Relaxed structures: amorphous SiO2/HfO2 with an oxide layer of 75% Sc and 25% W

Each slab has the added oxide between SiO2 below and HfO2 above. Learned potentials melted, quenched and relaxed it. DFT then relaxed only its middle, for up to 12 steps.

A slab (Hf24O111Sc6Si24W2), relaxed in r2SCAN:
167
Lattice="10.5 0 0 0 10.5 0 0 0 29" pbc="T T F"
O 3.696 0.195 5.147
O 1.957 2.213 5.185
O 0.95 10.071 5.234
O 6.264 9.827 5.347
O 7.103 7.134 5.52
O 8.821 9.131 5.53
Si 2.177 0.62 5.607
O 6.562 4.452 5.615
O 9.173 5.46 5.611
O 1.336 4.87 5.701
O 0.394 7.495 5.862
Si 5.102 0.3 6.003
O 3.919 3.954 5.96
Si 7.304 8.705 5.975
Si 10.387 9.056 6.018
O 5.554 1.892 6.123
Si 2.313 3.588 6.051
Si 7.601 5.665 6.057
Si 0.138 5.901 6.212
Si 5.445 3.518 6.417
O 2.238 0.575 7.215
O 4.855 10.169 7.488
O 2.057 3.175 7.598
O 6.982 8.707 7.589
O 10.259 9.547 7.561
O 7.612 5.646 7.68
O 0.058 5.784 7.826
O 5.776 3.847 8.007
Si 1.889 1.726 8.283
O 4.657 7.613 8.393
Si 5.565 8.991 8.353
O 0.335 1.472 8.679
Si 6.919 4.729 8.811
O 2.899 5.761 8.899
Si 10.296 10.442 8.889
Si 1.214 5.638 9.066
Si 4.329 6.428 9.406
O 2.893 1.564 9.544
O 8.844 0.177 9.591
O 5.739 5.641 9.57
O 0.944 4.349 9.944
O 5.666 9.309 9.949
O 0.639 9.445 9.854
O 7.819 4.087 9.977
O 1.027 6.86 10.185
Si 0.216 8.134 10.724
O 4.154 7.218 10.844
O 9.137 7.815 10.794
Si 2.983 1.52 11.149
Si 8.611 0.53 11.171
Si 5.276 8.346 11.233
O 7.791 1.885 11.361
Si 7.27 3.417 11.392
O 5.685 3.57 11.439
O 2.187 0.244 11.713
O 10.107 0.668 11.825
O 2.527 2.938 11.797
Sc 1.571 4.774 11.77
O 6.613 7.598 11.761
O 4.43 1.28 11.877
O 7.884 9.805 11.914
Si 8.104 8.19 12.036
O 0.684 8.646 12.225
O 4.64 9.252 12.425
Si 0.823 10.283 12.395
Sc 4.335 3.364 12.771
O 7.807 4.082 12.799
O 0.178 5.404 12.833
O 3.248 5.181 13.166
O 8.724 7.694 13.415
W 4.591 0.206 13.628
O 6.275 0.467 13.92
O 1.01 0.051 13.982
O 3.818 1.798 14.235
Sc 10.213 6.616 14.181
Si 7.242 3.978 14.323
O 8.923 0.296 14.385
O 5.605 3.792 14.361
Si 3.13 5.726 14.694
O 4.094 9.63 15.027
O 7.46 5.402 15.123
O 1.656 6.316 15.084
O 7.863 2.755 15.165
O 4.28 6.743 15.268
W 10.276 10.166 15.368
O 0.095 8.435 15.499
O 2.985 4.391 15.691
Hf 7.381 0.855 15.812
O 9.849 5.239 15.893
Hf 4.606 2.96 16.044
O 5.55 1.323 16.291
Si 8.37 5.686 16.423
Hf 4.896 8.265 16.399
O 6.593 9.335 16.419
O 1.105 0.177 16.61
Hf 1.229 5.018 16.791
O 8.981 10.259 16.784
O 8.553 7.185 16.92
O 0.492 3.089 17.085
O 3.297 2.287 17.488
Sc 1.349 8.766 17.53
O 5.22 3.993 17.589
O 0.923 6.842 17.613
O 7.664 1.835 17.684
O 7.817 4.851 17.763
O 5.989 7.169 17.864
O 3.385 8.35 17.853
Sc 7.928 8.763 17.867
Hf 1.542 1.661 18.096
Hf 9.151 3.159 18.235
O 2.63 5.115 18.394
O 10.106 8.726 18.65
O 10.127 1.429 18.779
O 10.224 4.843 18.795
Hf 3.871 3.577 19.03
O 5.311 10.487 18.961
O 1.729 10.277 19.143
Hf 6.66 5.941 19.167
Hf 10.276 6.702 19.317
Hf 6.76 1.249 19.393
Hf 3.388 6.708 19.377
O 8.14 10.18 19.599
O 8.294 7.168 19.728
Sc 3.733 9.802 19.69
O 2.002 2.64 19.785
O 4.855 5.32 19.804
Hf 10.091 10.339 19.834
O 5.218 2.48 20.001
O 8.293 2.761 19.982
O 1.611 7.542 19.995
O 4.764 8.027 20.037
O 10.274 1.15 21.572
O 3.271 1.15 21.571
O 6.776 1.15 21.571
O 3.279 6.401 21.571
O 6.78 6.4 21.568
O 10.276 6.399 21.57
O 3.279 3.677 21.771
O 6.781 3.679 21.768
O 10.279 3.678 21.769
O 3.278 8.929 21.765
O 6.777 8.928 21.763
O 10.279 8.928 21.765
Hf 1.528 2.566 22.057
Hf 5.031 2.568 22.055
Hf 8.529 2.565 22.057
Hf 1.528 7.817 22.052
Hf 5.027 7.816 22.051
Hf 8.528 7.816 22.05
Hf 3.28 5.152 23.157
Hf 6.781 5.155 23.155
Hf 10.279 5.152 23.157
Hf 3.277 10.403 23.156
Hf 6.777 10.4 23.154
Hf 10.276 10.402 23.155
O 1.525 1.197 23.529
O 5.025 1.198 23.527
O 8.526 1.199 23.532
O 1.529 6.447 23.526
O 5.031 6.448 23.525
O 8.528 6.451 23.528
O 1.528 4.006 23.585
O 5.032 4.008 23.582
O 8.529 4.009 23.582
O 1.527 9.257 23.578
O 5.028 9.256 23.578
O 8.525 9.257 23.575

A slab (Hf24O111Sc6Si24W2), relaxed in r2SCAN:
167
Lattice="10.5 0 0 0 10.5 0 0 0 29" pbc="T T F"
O 8.274 3.358 5.097
O 6.327 1.685 5.178
O 5.627 4.313 5.412
O 10.084 5.055 5.506
O 4.597 10.316 5.538
O 1.891 0.118 5.637
Si 6.782 3.162 5.669
O 0.167 2.249 5.811
O 9.786 10.264 5.938
Si 9.652 3.538 5.953
O 1.067 7.062 5.959
O 9.02 7.674 5.979
O 7.184 9.766 6.041
Si 5.993 0.391 6.106
O 3.271 8.268 6.178
Si 0.534 0.724 6.341
O 3.303 5.57 6.254
Si 10.114 6.482 6.316
Si 3.222 9.884 6.259
Si 8.67 9.215 6.469
Si 4.653 4.762 6.678
Si 2.508 6.942 6.671
O 6.888 3.154 7.297
O 4.352 3.371 7.515
O 9.363 3.619 7.536
O 5.704 0.952 7.63
O 5.41 5.811 7.644
O 3.261 10.345 7.811
O 9.987 6.098 7.909
O 0.81 0.624 7.97
Si 5.638 2.513 8.103
O 8.748 9.251 8.091
O 2.224 7.022 8.263
Si 9.175 4.836 8.575
O 6.569 7.898 8.588
O 7.698 5.417 8.839
Si 6.348 6.304 8.844
Si 2.168 0.381 8.86
Si 7.62 8.985 9.241
Si 2.127 7.896 9.643
O 5.927 2.407 9.675
O 1.805 9.492 9.659
O 6.951 10.368 9.699
O 2.583 1.649 9.752
O 9.666 4.227 10.017
O 5.545 5.96 10.182
O 8.412 1.899 10.435
Si 6.89 1.314 10.464
O 0.935 7.166 10.467
O 3.459 7.771 10.57
O 8.216 8.304 10.608
Si 9.527 2.93 11.015
O 0.475 2.183 11.19
Si 2.117 2.156 11.256
O 2.645 3.655 11.695
Si 5.82 5.697 11.733
O 6.22 1.082 11.893
O 7.448 6.137 11.972
Si 0.788 6.867 12.031
Si 8.275 7.563 12.027
Si 3.673 7.801 12.179
O 2.786 1.13 12.28
O 5.903 4.226 12.303
O 0.823 5.315 12.411
O 9.058 3.27 12.542
O 4.735 6.615 12.527
O 9.825 7.393 12.478
Sc 4.571 0.542 12.779
O 2.116 7.525 12.833
O 4.25 9.136 12.812
Si 1.983 4.348 13.028
O 7.533 8.278 13.292
Sc 7.488 4.247 13.492
O 1.32 3.175 13.927
O 2.794 5.167 14.181
Sc 10.056 2.336 14.368
O 7.852 5.96 14.747
O 5.117 0.725 14.794
O 5.963 3.392 14.832
Si 7.712 7.603 14.771
O 9.682 0.319 14.91
O 8.633 3.514 15.025
Sc 2.164 6.992 15.245
O 9.156 8.05 15.312
O 0.506 5.587 15.601
O 1.035 8.814 15.647
O 6.63 8.122 15.819
W 5.446 2.149 15.944
Sc 2.029 4.079 15.895
O 3.756 8.097 15.853
Sc 5.091 9.448 16.033
Hf 9.235 5.073 16.122
W 10.006 9.545 16.114
O 0.379 2.759 16.204
O 3.681 2.728 16.269
O 7.121 1.665 16.551
O 2.707 5.928 16.866
O 4.805 0.684 17.424
O 10.434 0.126 17.526
O 8.666 6.276 17.622
O 8.598 9.049 17.59
O 5.595 6.17 17.828
O 9.043 3.788 17.862
Hf 3.741 7.328 17.907
O 5.402 8.732 17.931
O 5.589 3.24 17.968
O 2.004 3.648 18.02
O 2.202 8.568 18.038
Hf 0.313 2.32 18.14
Hf 7.149 7.507 18.14
Hf 3.626 2.214 18.421
Hf 7.51 2.361 18.432
O 1.876 1.155 18.547
O 9.256 1.515 19.139
O 7.013 0.716 19.371
Hf 5.507 4.912 19.416
O 0.292 6.103 19.442
Hf 8.97 10.03 19.372
Hf 1.897 4.994 19.549
Hf 9.056 5.144 19.493
O 3.654 6.014 19.502
Hf 2.102 9.848 19.463
Hf 5.378 10.085 19.474
O 7.25 6.13 19.72
O 3.871 0.792 19.841
O 3.826 3.545 19.945
O 0.268 3.557 19.93
O 7.299 8.756 19.853
O 7.261 3.641 19.951
O 3.817 8.714 19.984
O 0.218 9.194 19.957
O 2.012 4.739 21.601
O 5.514 4.743 21.603
O 9.005 4.743 21.604
O 2.012 9.988 21.597
O 5.513 9.991 21.598
O 9.004 9.992 21.598
O 2.016 2.212 21.792
O 5.517 2.215 21.798
O 9.015 2.216 21.796
O 2.015 7.462 21.794
O 5.515 7.464 21.798
O 9.014 7.465 21.796
Hf 0.266 3.328 22.084
Hf 3.766 3.328 22.084
Hf 7.265 3.333 22.087
Hf 0.265 8.576 22.08
Hf 3.767 8.577 22.081
Hf 7.264 8.582 22.084
Hf 2.015 0.74 23.18
Hf 5.516 0.742 23.183
Hf 9.014 0.743 23.182
Hf 2.015 5.991 23.184
Hf 5.516 5.992 23.188
Hf 9.014 5.993 23.187
O 0.263 9.947 23.549
O 0.267 1.888 23.609
O 3.765 1.887 23.61
O 7.266 1.889 23.61
O 0.264 4.697 23.555
O 3.765 4.697 23.557
O 7.263 4.699 23.565
O 0.266 7.139 23.61
O 3.764 7.139 23.611
O 7.266 7.141 23.612
O 3.764 9.946 23.552
O 7.263 9.948 23.56

A slab (Hf24O111Sc6Si24W2), relaxed in r2SCAN:
167
Lattice="10.5 0 0 0 10.5 0 0 0 30" pbc="T T F"
O 10.432 10.447 5.443
O 2.629 0.649 5.544
O 0.204 5.222 5.541
O 7.85 9.579 5.566
O 0.784 2.546 5.721
O 2.8 4.302 5.661
O 8.093 5.905 5.732
O 5.471 4.987 5.773
O 6.049 7.687 5.925
O 9.876 7.841 5.895
O 5.212 10.276 5.94
Si 1.084 0.961 6.025
Si 1.238 4.073 6.122
Si 9.383 9.387 6.136
Si 6.55 6.152 6.239
Si 9.622 6.257 6.242
O 4.524 2.376 6.256
Si 6.425 9.243 6.324
Si 4.026 0.804 6.412
Si 4.257 4.004 6.356
O 1.032 0.646 7.612
O 1.184 4.244 7.734
O 9.28 9.691 7.741
O 6.723 6.075 7.834
O 3.598 0.367 7.946
O 4.113 4.438 7.913
O 9.85 6.064 7.86
O 6.734 9.429 7.926
Si 2.177 0.593 8.735
Si 8.024 10.09 8.69
O 7.815 1.216 8.78
Si 0.467 5.274 8.754
O 2.24 2.188 9.032
O 5.628 2.714 9.06
Si 4.642 3.984 9.364
Si 6.761 6.061 9.451
O 1.186 6.479 9.604
Si 6.644 1.718 9.831
O 0.539 4.123 10.002
O 5.614 5.082 10.011
O 8.196 5.585 10.12
O 8.294 9.498 10.149
O 1.884 10.387 10.124
Si 1.89 3.221 10.19
O 6.432 7.462 10.201
O 5.833 0.392 10.313
O 3.339 3.951 10.36
O 0.126 8.538 10.779
O 7.293 2.534 11.049
Si 0.837 7.129 11.072
O 10.129 0.506 11.344
Si 9.436 9.503 11.279
Si 1.231 0.586 11.454
O 1.663 2.211 11.49
O 3.939 9.293 11.484
Si 8.658 5.668 11.691
Si 5.259 10.242 11.697
O 10.164 6.243 11.807
Si 6.27 7.575 11.819
O 2.161 7.354 11.988
O 4.819 7.045 12.325
O 6.343 9.138 12.268
O 8.638 4.256 12.472
O 7.486 6.611 12.472
Si 3.543 8.07 12.514
O 4.908 0.972 12.647
Si 7.617 2.953 12.58
O 8.924 9.212 12.739
O 1.874 0.092 12.819
Sc 3.207 1.857 13.036
O 6.355 3.625 13.327
O 3.683 3.714 13.27
O 8.149 1.721 13.409
Sc 9.11 0.169 14.034
Si 4.991 3.99 14.116
O 3.494 8.586 14.08
O 5.257 5.535 14.549
O 0.173 1.431 14.561
O 0.21 9.064 14.775
O 3.14 1.25 14.874
Sc 7.311 5.853 14.915
Sc 2.097 10.008 14.884
O 9.013 7.005 15.366
O 4.886 3.264 15.605
O 5.968 10.354 15.906
Sc 4.769 8.557 15.972
O 8.702 10.069 15.96
O 7.447 4.49 16.199
W 9.779 8.361 16.186
Hf 4.61 1.306 16.267
W 0.305 1.918 16.294
O 1.537 3.181 16.307
O 6.326 7.064 16.273
Sc 4.799 5.478 16.534
O 0.994 0.146 16.649
O 3.478 9.976 16.613
O 3.599 7.077 16.696
O 9.197 2.51 16.795
O 0.633 7.718 17.141
Hf 7.333 10.294 17.553
O 8.508 8.432 17.714
O 6.258 1.68 17.805
O 3.522 1.804 17.944
O 3.497 4.896 18.041
Hf 7.561 3.683 18.056
O 0.963 5.03 18.113
O 5.864 8.845 18.132
O 6.02 5.284 18.168
O 0.847 1.827 18.283
Hf 2.246 6.739 18.308
Hf 7.132 7.027 18.309
Hf 2.218 0.049 18.457
Hf 2.205 3.419 18.496
O 8.56 5.641 18.613
O 8.685 0.519 18.815
O 2.653 8.669 18.778
O 9.047 3.313 19.394
Hf 5.09 1.727 19.71
O 6.271 3.425 19.746
Hf 10.214 5.128 19.676
O 3.874 6.784 19.66
Hf 4.57 8.719 19.72
O 3.77 0.12 19.782
Hf 10.002 1.549 19.76
Hf 4.814 4.959 19.83
O 3.648 3.312 20.049
O 0.994 6.705 20.034
O 0.988 0.111 20.117
O 6.261 0.114 20.177
O 0.985 3.457 20.176
O 6.494 7.095 20.204
O 4.989 8.726 21.671
O 10.213 1.638 21.81
O 10.268 5.205 21.76
O 5.038 5.35 21.79
O 5.111 1.753 21.948
O 2.3 8.718 21.891
O 10.34 8.653 21.928
O 2.317 1.6 22.036
O 2.377 5.256 21.95
Hf 1.477 3.464 22.178
O 7.572 4.957 22.24
Hf 1.27 6.919 22.196
Hf 6.303 10.413 22.184
Hf 1.188 10.415 22.261
Hf 6.513 6.783 22.367
O 7.548 8.809 22.411
O 7.622 1.325 22.836
Hf 6.424 3.262 23.326
Hf 3.787 8.691 23.305
Hf 9.151 5.142 23.424
Hf 3.906 5.392 23.459
Hf 9.209 8.484 23.462
Hf 3.839 1.505 23.558
Hf 9.384 1.805 23.557
O 3.063 3.469 23.628
O 0.147 3.468 23.703
O 5.135 7.221 23.741
O 10.457 6.894 23.766
O 2.643 7.009 23.794
O 5.082 10.228 23.754
O 8.017 6.835 23.885
O 2.532 10.352 23.867
O 10.055 10.379 23.91
O 5.595 4.748 24.245
O 8.234 3.414 24.266
O 5.364 2.195 24.566

A slab (Hf24O111Sc6Si24W2), relaxed in r2SCAN:
167
Lattice="10.5 0 0 0 10.5 0 0 0 29" pbc="T T F"
O 8.019 7.15 5.094
O 6.321 9.27 5.199
O 5.318 6.712 5.346
O 8.17 0.663 5.549
O 4.869 4.063 5.486
O 5.598 1.404 5.721
O 0.346 6.641 5.741
Si 6.573 7.713 5.672
O 3.066 2.214 5.899
Si 6.651 0.181 5.986
O 2.818 5.676 5.992
O 0.367 1.914 6.137
Si 4.449 5.534 6.086
Si 9.285 6.987 6.132
Si 4.62 2.615 6.219
O 8.524 3.012 6.318
Si 9.27 1.555 6.414
O 1.88 10.378 6.464
Si 1.857 1.486 6.696
Si 1.638 6.504 6.743
O 9.398 8.479 6.785
O 8.886 5.684 7.015
O 2.342 7.92 7.063
O 6.735 7.722 7.292
Si 8.494 4.187 7.431
O 6.513 10.289 7.584
O 9.37 0.597 7.737
O 4.791 5.529 7.682
Si 1.972 9.331 7.698
O 4.869 2.918 7.82
Si 9.541 9.507 8.041
O 7.057 4.287 8.131
O 1.124 5.967 8.209
O 2.27 1.735 8.284
Si 6.81 8.898 8.401
O 9.59 3.572 8.459
Si 5.484 4.293 8.476
O 0.569 9.319 8.534
O 3.149 9.835 8.69
O 8.316 9.054 9.032
Si 3.174 0.842 9.354
O 5.704 8.533 9.485
O 4.719 1.22 9.815
Si 1.115 6.224 9.792
O 7.501 2.079 9.856
Si 9.019 2.862 9.936
O 5.13 4.33 10.057
O 2.083 7.554 10.112
O 10.133 1.72 10.336
O 1.741 4.847 10.416
O 10.195 6.558 10.442
Si 6.174 1.438 10.619
O 2.232 0.807 10.659
Si 5.861 8.959 11.015
O 8.944 3.999 11.072
O 6.56 10.393 11.118
O 4.117 6.492 11.157
Si 0.854 1.338 11.346
Si 3.143 7.745 11.29
Si 4.595 4.97 11.45
O 4.292 8.979 11.576
O 6.731 7.816 11.77
Si 1.772 4.224 11.937
O 5.944 2.183 12.028
Sc 9.515 5.637 12
O 1.294 2.692 12.111
O 3.401 4.222 12.242
O 0.446 0.142 12.365
O 5.852 5.268 12.438
O 2.396 8.014 12.713
O 0.756 5.13 12.795
Si 6.386 6.728 12.932
O 9.747 7.624 13.319
Sc 0.736 9.052 13.348
O 7.884 6.245 13.512
O 8.52 0.734 13.839
Sc 6.444 1.617 13.805
Sc 4.014 8.913 13.818
O 5.41 7.488 13.968
O 5.213 10.463 14.322
O 6.304 3.327 14.736
O 2.158 9.605 14.792
W 8.823 7.354 14.909
O 7.692 8.835 15.247
O 10.05 9.115 15.216
W 9.065 0.216 15.431
O 10.415 1.328 15.794
O 10.152 6.557 15.796
Hf 5.997 4.798 15.92
O 4.22 5.607 15.897
O 7.317 0.861 16.007
O 7.446 6.326 15.97
Sc 5.962 9.633 16.008
O 4.029 8.608 16.103
Si 2.528 9.233 16.3
O 1.87 8.011 17.182
O 2.361 10.448 17.415
O 5.761 3.091 17.455
Hf 3.774 6.626 17.535
O 9.101 0.133 17.596
O 6.09 8.288 17.562
O 5.498 0.343 17.732
O 2.086 2.583 17.731
O 9.032 2.684 17.743
O 2.05 5.531 17.716
O 9.123 7.998 17.728
Hf 0.29 1.639 17.933
O 9.111 5.464 17.892
O 5.705 5.692 17.883
Hf 0.271 6.689 17.929
Hf 7.284 1.632 17.999
Sc 3.84 1.603 18.091
Hf 7.471 6.844 18.126
O 3.855 8.251 19.037
Hf 2.125 4.133 19.218
Hf 5.635 9.39 19.217
Hf 9.145 9.368 19.222
Hf 9.075 4.09 19.299
Hf 5.592 4.213 19.284
Hf 2.166 9.35 19.265
O 0.468 8.227 19.382
O 0.44 0.302 19.535
O 0.339 3.022 19.453
O 3.923 3.025 19.456
O 7.276 3.01 19.535
O 7.372 0.313 19.602
O 3.83 5.544 19.586
O 7.414 8.279 19.637
O 3.785 0.262 19.696
O 0.405 5.537 19.695
O 7.375 5.532 19.751
O 2.12 9.652 21.346
O 5.63 9.653 21.347
O 9.125 9.654 21.346
O 2.125 4.4 21.351
O 5.62 4.402 21.354
O 9.13 4.404 21.353
O 2.129 1.68 21.534
O 5.623 1.681 21.539
O 9.126 1.68 21.54
O 2.126 6.926 21.544
O 5.625 6.928 21.541
O 9.123 6.929 21.542
Hf 0.377 0.561 21.826
Hf 3.875 0.562 21.825
Hf 7.375 0.563 21.828
Hf 0.374 5.81 21.836
Hf 3.875 5.809 21.836
Hf 7.374 5.812 21.833
Hf 2.128 3.144 22.932
Hf 5.624 3.145 22.934
Hf 9.128 3.145 22.933
Hf 2.125 8.396 22.931
Hf 5.626 8.397 22.93
Hf 9.125 8.4 22.931
O 0.38 4.438 23.311
O 3.871 4.436 23.31
O 7.375 4.439 23.304
O 0.374 9.69 23.301
O 3.873 9.686 23.293
O 7.377 9.692 23.302
O 0.379 1.995 23.353
O 3.875 1.992 23.36
O 7.375 1.998 23.355
O 0.373 7.248 23.359
O 3.877 7.246 23.362
O 7.374 7.249 23.36

A slab (Hf24O111Sc6Si24W2), relaxed in r2SCAN:
167
Lattice="10.5 0 0 0 10.5 0 0 0 29" pbc="T T F"
O 5.676 0.878 5.115
O 5.989 3.707 5.247
O 4.788 8.552 5.331
O 7.83 5.786 5.523
O 5.156 6.067 5.878
Si 5.198 10.013 5.934
Si 5.959 2.256 5.997
Si 6.423 5.077 6.023
O -0.001 6.681 5.97
O 2.629 6.923 6.009
Si 4.192 7.309 6.237
O 2.158 2.069 6.391
O 1.403 4.589 6.387
Si 8.938 6.659 6.377
O 8.448 8.192 6.37
O 8.978 0.225 6.605
O 7.445 2.252 6.62
O 3.774 10.405 6.603
Si 1.363 6.176 6.71
O 10.113 2.678 6.913
O 6.44 9.789 6.955
O 4.737 2.256 7.097
Si 1.163 3.161 7.073
Si 3.377 1.341 7.187
Si 8.837 1.728 7.218
Si 8.029 9.513 7.163
O 6.666 4.734 7.617
O 4.245 7.67 7.835
O 8.926 6.031 7.888
O 1.363 6.406 8.338
O 6.693 7.176 8.458
O 1.645 3.34 8.629
Si 7.486 5.762 8.571
O 2.813 1.052 8.684
O 8.643 1.626 8.825
O 8.263 9.516 8.773
Si 5.213 7.354 9.075
Si 2.633 2.408 9.567
Si 8.238 0.323 9.722
O 3.923 3.383 9.699
O 4.849 5.886 9.722
Si 1.039 7.123 9.763
O 0.233 8.548 9.913
O 7.718 5.191 10.074
O 5.141 8.472 10.22
O 6.795 0.474 10.407
O 2.508 7.515 10.405
Si 4.305 4.655 10.609
O 0.356 5.935 10.581
O 9.421 0.222 10.885
O 1.9 2.231 10.976
O 9.54 3.576 11.133
Sc 0.951 4.167 11.15
Si 10.361 9.37 11.293
O 2.939 5.198 11.403
Si 8.465 4.772 11.463
O 4.56 1.127 11.707
O 5.284 4.19 11.749
Si 2.815 6.824 11.831
O 6.951 7.41 11.752
Si 5.544 8.158 11.765
Si 6.03 0.526 11.887
O 9.408 8.466 12.205
O 1.104 9.894 12.179
Sc 2.743 0.797 12.442
O 4.313 7.249 12.398
Sc 8.874 2.008 12.492
O 7.599 3.749 12.467
O 8.835 5.968 12.477
O 5.735 9.536 12.552
O 7.227 1.079 12.818
Si 8.24 7.475 12.791
O 1.705 7.135 12.905
O 0.83 4.04 13.088
Si 6.118 4.087 13.13
O 2.597 2.134 13.898
O 6.14 5.44 13.926
O 5.633 2.855 14.002
O 3.048 10.068 14.04
O 9.956 1.9 14.099
O 7.821 8.063 14.193
Hf 1.577 8.648 14.274
W 1.662 3.701 14.636
O 3.022 4.839 14.615
Sc 4.625 6.346 14.786
O 5.236 0.584 15.249
O 2.99 7.623 15.182
Sc 6.684 9.433 15.274
O 0.941 10.492 15.279
O 8.455 0.119 15.391
O 5.385 8.024 15.419
Si 5.653 2.153 15.469
Hf 3.052 0.901 15.635
O 0.633 4.701 15.731
W 9.926 0.981 15.759
O 0.624 7.924 15.885
O 1.569 2.366 16.123
O 4.277 2.644 16.219
O 6.981 2.453 16.276
Sc 2.01 6.262 16.429
O 4.194 6.037 16.72
O 9.599 2.459 16.781
Hf 4.289 8.134 17.163
O 2.9 10.201 17.309
O 6.132 9.415 17.357
O 10.051 10.466 17.464
O 2.286 4.601 17.664
O 9.378 4.784 17.732
Hf 7.875 3.445 17.816
O 6.146 4.523 17.803
Hf 0.857 8.837 17.76
O 2.448 7.63 17.856
Hf 0.62 3.59 18.006
Hf 4.134 3.958 17.975
O 10.268 7.531 18.554
O 3.698 2.217 18.785
O 5.113 7.458 18.844
O 0.908 1.885 19.024
O 8.388 2.096 19.085
Hf 2.84 0.596 19.346
O 7.619 7.272 19.342
Hf 6.406 9.053 19.254
Hf 9.695 0.705 19.398
Hf 6.164 5.818 19.415
Hf 9.445 6.005 19.407
O 0.513 4.66 19.71
O 1.034 9.883 19.66
O 4.492 4.704 19.793
O 7.85 4.654 19.795
O 4.474 9.92 19.762
O 8.115 9.914 19.811
O 2.689 0.646 21.471
O 6.189 0.649 21.471
O 9.681 0.651 21.472
O 2.69 5.896 21.47
O 6.188 5.899 21.47
O 9.681 5.9 21.471
O 2.694 3.37 21.662
O 6.194 3.373 21.668
O 9.693 3.374 21.668
O 2.694 8.62 21.663
O 6.194 8.623 21.668
O 9.692 8.625 21.668
Hf 0.944 4.487 21.954
Hf 4.443 4.487 21.954
Hf 7.942 4.49 21.957
Hf 0.944 9.736 21.955
Hf 4.445 9.737 21.956
Hf 7.942 9.74 21.959
Hf 2.694 1.901 23.054
Hf 6.193 1.902 23.057
Hf 9.692 1.904 23.057
Hf 2.694 7.15 23.053
Hf 6.194 7.15 23.056
Hf 9.692 7.153 23.056
O 0.94 0.608 23.424
O 4.444 0.607 23.427
O 7.939 0.611 23.431
O 0.94 5.857 23.422
O 4.443 5.856 23.426
O 7.938 5.86 23.429
O 0.946 3.048 23.481
O 4.441 3.049 23.481
O 7.944 3.052 23.483
O 0.946 8.298 23.48
O 4.443 8.298 23.482
O 7.945 8.301 23.483
